Relaxed structures: Rh(111) on Ca-ended CaSnO3(010) (orthorhombic perovskite structure)

The metal film is strained to fit the substrate, and the learned potential PET-MAD placed it. DFT then relaxed the substrate's upper half and the film's two nearest planes, with the rest of the film rigid.

The substrate's slab alone (16 Ca, 48 O and 16 Sn atoms), relaxed in r2SCAN+rVV10:
80
Lattice="5.4976 0 0 0 11.3406 0 0 0 34.1739" pbc="T T F"
O 1.73 1.109 5.5
O 1.015 3.944 5.5
O 1.73 6.779 5.5
O 1.015 9.614 5.5
Sn 0.097 0.029 5.933
Sn 2.649 2.864 5.933
Sn 0.097 5.699 5.933
Sn 2.649 8.534 5.933
O 4.324 1.606 6.255
O 3.92 4.441 6.255
O 4.324 7.276 6.255
O 3.92 10.112 6.255
Ca 2.863 0.289 7.794
Ca 5.381 3.124 7.794
Ca 2.863 5.959 7.794
Ca 5.381 8.794 7.794
O 2.163 2.62 7.878
O 0.584 5.455 7.878
O 2.163 8.29 7.878
O 0.584 11.125 7.878
O 4.397 1.672 9.361
O 3.848 4.507 9.361
O 4.397 7.342 9.361
O 3.848 10.178 9.361
Sn 2.748 2.826 9.84
Sn 5.497 5.661 9.84
Sn 2.748 8.496 9.84
Sn 5.497 11.331 9.84
O 1.653 1.143 10.271
O 1.094 3.978 10.271
O 1.653 6.813 10.271
O 1.094 9.649 10.271
O 4.925 0.218 11.799
Ca 0.078 2.528 11.799
O 3.321 3.053 11.799
Ca 2.671 5.364 11.799
O 4.925 5.888 11.799
Ca 0.078 8.199 11.799
O 3.321 8.723 11.799
Ca 2.671 11.034 11.799
O 1.665 1.136 13.341
O 1.083 3.971 13.341
O 1.665 6.806 13.341
O 1.083 9.641 13.341
Sn 2.748 2.834 13.77
Sn 0 5.669 13.77
Sn 2.748 8.504 13.77
Sn 0 11.339 13.77
O 4.414 1.696 14.192
O 3.832 4.531 14.192
O 4.414 7.366 14.192
O 3.832 10.201 14.192
Ca 2.823 0.309 15.729
O 2.182 2.612 15.737
Ca 5.423 3.144 15.729
O 0.566 5.447 15.737
Ca 2.823 5.979 15.729
O 2.182 8.282 15.737
Ca 5.423 8.814 15.729
O 0.566 11.117 15.737
O 4.45 1.726 17.289
O 3.796 4.561 17.289
O 4.45 7.396 17.289
O 3.796 10.232 17.289
Sn 2.732 2.818 17.719
Sn 0.016 5.653 17.719
Sn 2.732 8.488 17.719
Sn 0.016 11.323 17.719
O 1.716 1.08 18.106
O 1.033 3.916 18.106
O 1.716 6.751 18.106
O 1.033 9.586 18.106
Ca 5.373 2.473 19.487
Ca 2.873 5.308 19.487
Ca 5.373 8.143 19.487
Ca 2.873 10.979 19.487
O 5.021 0.227 19.669
O 3.225 3.062 19.669
O 5.021 5.897 19.669
O 3.225 8.732 19.669

The strained film alone (40 Rh atoms), relaxed in r2SCAN+rVV10:
40
Lattice="5.4976 0 0 0 11.3406 0 0 0 34.1739" pbc="T T F"
Rh 1.349 0.985 21.96
Rh 4.097 0.985 21.96
Rh 2.448 3.253 21.96
Rh 5.197 3.253 21.96
Rh 0.799 5.521 21.96
Rh 3.548 5.521 21.96
Rh 1.898 7.789 21.96
Rh 4.647 7.789 21.96
Rh 0.249 10.057 21.96
Rh 2.998 10.057 21.96
Rh 2.718 1.717 24.117
Rh 5.467 1.717 24.117
Rh 1.069 3.985 24.117
Rh 3.818 3.985 24.117
Rh 2.168 6.253 24.117
Rh 4.917 6.253 24.117
Rh 0.519 8.521 24.117
Rh 3.268 8.521 24.117
Rh 1.619 10.789 24.117
Rh 4.367 10.789 24.117
Rh 0.225 0.187 26.26
Rh 2.974 0.187 26.26
Rh 1.325 2.456 26.26
Rh 4.074 2.456 26.26
Rh 2.424 4.724 26.26
Rh 5.173 4.724 26.26
Rh 0.775 6.992 26.26
Rh 3.524 6.992 26.26
Rh 1.874 9.26 26.26
Rh 4.623 9.26 26.26
Rh 1.508 0.944 28.447
Rh 4.257 0.944 28.447
Rh 2.608 3.212 28.447
Rh 5.356 3.212 28.447
Rh 0.958 5.48 28.447
Rh 3.707 5.48 28.447
Rh 2.058 7.748 28.447
Rh 4.807 7.748 28.447
Rh 0.408 10.016 28.447
Rh 3.157 10.016 28.447
